Relaxed surfaces of Mg6MnO8 (Fm-3m)

Miller indices refer to the conventional cell with roughly a = 8.3 Å. A slab's termination, or an adsorbate's site, needn't be the most stable one. Unless it was free, the lattice is the bulk crystal's, which may come from another functional.

A (111) slab with H added as an adsorbate (1 H, 24 Mg, 4 Mn and 32 O atoms, net moment 1 μB), relaxed in r2SCAN with the first 19 atoms held:
61
Lattice="5.9136 0 0 0 10.2426 0 0 0 23.9769" pbc="T T F"
Mg 2.803 10.235 6.237
Mg 4.54 2.653 6.261
Mg 4.469 7.484 6.252
O 3.069 1.672 6.987
O 4.273 9.272 6.985
O 5.895 1.779 7.235
O 2.969 6.93 7.247
O 5.856 6.852 7.239
O 1.387 4.139 7.303
O 4.516 4.202 7.272
O 1.531 9.376 7.268
Mg 1.441 5.944 8.1
Mg 1.425 0.912 8.341
Mn 0.071 3.446 8.296
Mg 0.034 8.51 8.306
Mn 2.895 8.486 8.316
Mg 4.456 0.877 8.4
Mg 2.928 3.431 8.354
Mg 4.475 5.906 8.38
O 1.368 2.605 9.44
O 4.545 2.612 9.438
O 0.015 4.953 9.438
O 1.616 7.771 9.419
O 4.274 7.792 9.403
O 2.962 10.097 9.367
O 5.898 10.225 9.542
O 2.969 5.125 9.557
Mg 5.906 1.733 10.734
Mg 4.424 4.238 10.734
Mg 1.472 4.309 10.736
Mg 2.931 6.79 10.738
Mg 1.482 9.414 10.741
Mg 4.43 9.361 10.739
O 5.906 3.407 11.916
O 2.945 8.544 11.931
O 1.358 0.778 12.075
O 4.538 0.781 12.062
O 2.941 3.536 12.052
O 1.582 5.901 12.05
O 4.308 5.9 12.063
O 0.003 8.692 12.054
Mn 5.871 0.024 13.147
Mg 1.448 2.634 13.119
Mg 4.462 2.571 13.143
Mg 1.482 7.665 13.082
Mn 2.994 5.072 13.2
Mg 5.853 5.112 13.175
Mg 4.408 7.611 13.188
Mg 2.987 10.209 13.182
O 0.001 1.601 14.198
O 1.535 4.336 14.244
O 4.296 4.261 14.173
O 2.927 6.713 14.236
O 4.534 9.409 14.201
O 1.344 9.508 14.316
O 0.092 6.9 14.441
O 2.838 1.752 14.458
H 3.221 2.527 14.909
Mg 1.538 5.925 15.261
Mg 1.327 0.911 15.397
Mg 5.808 8.583 15.371

A (111) slab with H added as an adsorbate (1 H, 24 Mg, 4 Mn and 32 O atoms, net moment 1 μB), relaxed in r2SCAN with the first 19 atoms held:
61
Lattice="5.9136 0 0 0 10.2426 0 0 0 23.9769" pbc="T T F"
Mg 2.803 10.235 6.237
Mg 4.54 2.653 6.261
Mg 4.469 7.484 6.252
O 3.069 1.672 6.987
O 4.273 9.272 6.985
O 5.895 1.779 7.235
O 2.969 6.93 7.247
O 5.856 6.852 7.239
O 1.387 4.139 7.303
O 4.516 4.202 7.272
O 1.531 9.376 7.268
Mg 1.441 5.944 8.1
Mg 1.425 0.912 8.341
Mn 0.071 3.446 8.296
Mg 0.034 8.51 8.306
Mn 2.895 8.486 8.316
Mg 4.456 0.877 8.4
Mg 2.928 3.431 8.354
Mg 4.475 5.906 8.38
O 1.365 2.606 9.448
O 4.542 2.612 9.446
O 0.018 4.951 9.447
O 1.614 7.766 9.419
O 4.275 7.791 9.402
O 2.961 10.098 9.363
O 5.891 10.222 9.53
O 2.973 5.123 9.564
Mg 4.439 4.211 10.748
Mg 1.486 4.31 10.738
Mg 2.934 6.801 10.714
Mg 1.48 9.415 10.727
Mg 4.43 9.374 10.731
Mg 5.875 1.733 10.75
O 2.957 8.551 11.912
O 1.335 0.745 12.022
O 0.034 3.423 11.958
O 4.34 5.923 12.029
O 0.007 8.683 12.04
O 4.56 0.779 12.067
O 2.972 3.588 12.086
O 1.616 5.888 12.086
Mg 1.507 2.51 13.001
Mn 5.872 0.017 13.148
Mg 1.511 7.693 13.061
Mg 4.446 7.653 13.139
Mg 3.005 0.014 13.189
Mn 3.099 5.146 13.173
Mg 5.905 5.14 13.156
Mg 4.413 2.562 13.384
O 0.047 1.582 14.214
O 4.373 4.387 14.176
O 2.985 6.763 14.198
O 4.551 9.395 14.205
O 2.839 1.752 14.301
O 1.344 9.466 14.328
O 0.144 6.866 14.365
O 1.669 4.353 14.458
H 2.222 3.63 14.823
Mg 1.488 0.921 15.283
Mg 1.626 6.113 15.348
Mg 5.814 8.518 15.355

A (111) slab with H added as an adsorbate (1 H, 24 Mg, 4 Mn and 32 O atoms, net moment 1 μB), relaxed in r2SCAN with the first 19 atoms held:
61
Lattice="5.9136 0 0 0 10.2426 0 0 0 23.9769" pbc="T T F"
Mg 2.803 10.235 6.237
Mg 4.54 2.653 6.261
Mg 4.469 7.484 6.252
O 3.069 1.672 6.987
O 4.273 9.272 6.985
O 5.895 1.779 7.235
O 2.969 6.93 7.247
O 5.856 6.852 7.239
O 1.387 4.139 7.303
O 4.516 4.202 7.272
O 1.531 9.376 7.268
Mg 1.441 5.944 8.1
Mg 1.425 0.912 8.341
Mn 0.071 3.446 8.296
Mg 0.034 8.51 8.306
Mn 2.895 8.486 8.316
Mg 4.456 0.877 8.4
Mg 2.928 3.431 8.354
Mg 4.475 5.906 8.38
O 1.366 2.606 9.443
O 4.544 2.611 9.441
O 0.016 4.953 9.444
O 1.617 7.768 9.417
O 4.273 7.793 9.403
O 2.961 10.098 9.367
O 5.895 10.223 9.524
O 2.968 5.118 9.561
Mg 4.436 4.211 10.747
Mg 1.47 4.297 10.733
Mg 2.934 6.787 10.719
Mg 1.481 9.424 10.725
Mg 4.433 9.387 10.719
Mg 5.889 1.741 10.774
O 0.012 3.412 11.942
O 2.955 8.528 11.934
O 1.333 0.746 12.042
O 0.015 8.68 12.008
O 4.572 0.762 12.062
O 2.957 3.564 12.063
O 1.618 5.931 12.077
O 4.293 5.912 12.051
Mg 1.465 7.707 13.049
Mg 4.478 7.664 13.043
Mn 5.881 0.016 13.144
Mg 5.879 5.106 13.103
Mg 3.012 0.003 13.179
Mg 1.499 2.582 13.156
Mn 2.991 5.017 13.171
Mg 4.411 2.539 13.456
O 0.049 1.543 14.249
O 1.54 4.352 14.216
O 4.334 4.395 14.189
O 4.55 9.345 14.181
O 2.886 1.645 14.274
O 0.073 6.871 14.337
O 1.35 9.428 14.329
O 2.992 6.677 14.443
H 3.801 6.351 14.883
Mg 1.534 0.907 15.284
Mg 1.374 5.86 15.341
Mg 5.825 8.522 15.354

A (111) slab with H added as an adsorbate (1 H, 24 Mg, 4 Mn and 32 O atoms, net moment 1 μB), relaxed in r2SCAN with the first 19 atoms held:
61
Lattice="5.9136 0 0 0 10.2426 0 0 0 23.9769" pbc="T T F"
Mg 2.803 10.235 6.237
Mg 4.54 2.653 6.261
Mg 4.469 7.484 6.252
O 3.069 1.672 6.987
O 4.273 9.272 6.985
O 5.895 1.779 7.235
O 2.969 6.93 7.247
O 5.856 6.852 7.239
O 1.387 4.139 7.303
O 4.516 4.202 7.272
O 1.531 9.376 7.268
Mg 1.441 5.944 8.1
Mg 1.425 0.912 8.341
Mn 0.071 3.446 8.296
Mg 0.034 8.51 8.306
Mn 2.895 8.486 8.316
Mg 4.456 0.877 8.4
Mg 2.928 3.431 8.354
Mg 4.475 5.906 8.38
O 1.366 2.605 9.446
O 4.546 2.613 9.444
O 0.016 4.951 9.447
O 1.615 7.767 9.415
O 4.277 7.793 9.401
O 2.96 10.097 9.362
O 5.893 10.223 9.528
O 2.969 5.121 9.558
Mg 1.477 4.275 10.721
Mg 2.951 6.809 10.702
Mg 1.473 9.423 10.736
Mg 4.43 9.379 10.736
Mg 5.893 1.737 10.772
Mg 4.425 4.217 10.752
O 2.941 8.545 11.915
O 1.321 0.756 12.049
O 5.907 3.427 11.965
O 1.606 5.914 12.027
O 5.91 8.684 12.036
O 4.559 0.774 12.058
O 2.951 3.59 12.081
O 4.296 5.905 12.051
Mn 2.918 5.148 13.142
Mg 5.897 5.156 13.113
Mg 4.406 7.637 13.146
Mg 1.476 7.718 13.077
Mg 2.99 0.008 13.179
Mn 5.867 0.016 13.157
Mg 1.494 2.615 13.168
Mg 4.391 2.486 13.331
O 0.031 1.573 14.245
O 4.379 4.327 14.196
O 1.557 4.416 14.24
O 2.916 6.721 14.209
O 4.527 9.381 14.196
O 2.878 1.673 14.279
O 0.059 6.872 14.336
O 1.319 9.45 14.345
H 4.231 4.423 15.137
Mg 1.512 0.924 15.278
Mg 1.498 6.016 15.303
Mg 5.779 8.511 15.355

A (111) slab (24 Mg, 4 Mn and 32 O atoms), relaxed in r2SCAN with the first 19 atoms held:
60
Lattice="5.9136 0 0 0 10.2426 0 0 0 23.9769" pbc="T T F"
Mg 2.803 10.235 6.237
Mg 4.54 2.653 6.261
Mg 4.469 7.484 6.252
O 3.069 1.672 6.987
O 4.273 9.272 6.985
O 5.895 1.779 7.235
O 2.969 6.93 7.247
O 5.856 6.852 7.239
O 1.387 4.139 7.303
O 4.516 4.202 7.272
O 1.531 9.376 7.268
Mg 1.441 5.944 8.1
Mg 1.425 0.912 8.341
Mn 0.071 3.446 8.296
Mg 0.034 8.51 8.306
Mn 2.895 8.486 8.316
Mg 4.456 0.877 8.4
Mg 2.928 3.431 8.354
Mg 4.475 5.906 8.38
O 1.367 2.603 9.442
O 4.544 2.61 9.437
O 0.017 4.953 9.437
O 1.614 7.773 9.419
O 4.274 7.795 9.406
O 2.96 10.098 9.369
O 2.969 5.127 9.549
O 5.894 10.217 9.541
Mg 4.436 4.226 10.742
Mg 1.478 4.314 10.731
Mg 2.93 6.791 10.717
Mg 1.472 9.413 10.739
Mg 4.429 9.369 10.733
Mg 5.886 1.749 10.757
O 0.012 3.413 11.926
O 2.937 8.565 11.932
O 2.974 3.587 12.039
O 1.587 5.93 12.038
O 4.323 5.936 12.032
O 1.317 0.745 12.068
O 4.571 0.767 12.054
O 0.004 8.684 12.105
Mg 1.517 2.634 13.094
Mg 5.885 5.11 13.121
Mg 4.382 7.628 13.131
Mg 1.499 7.665 13.075
Mg 2.99 0.029 13.165
Mn 5.851 0.054 13.157
Mn 3.028 5.094 13.177
Mg 4.398 2.597 13.376
O 0.012 1.61 14.228
O 2.899 1.687 14.234
O 1.56 4.338 14.203
O 4.345 4.4 14.173
O 2.939 6.761 14.24
O 4.487 9.407 14.206
O 0.113 6.867 14.486
O 1.315 9.51 14.487
Mg 1.512 1.054 15.22
Mg 1.585 5.887 15.213
Mg 5.759 8.547 15.235
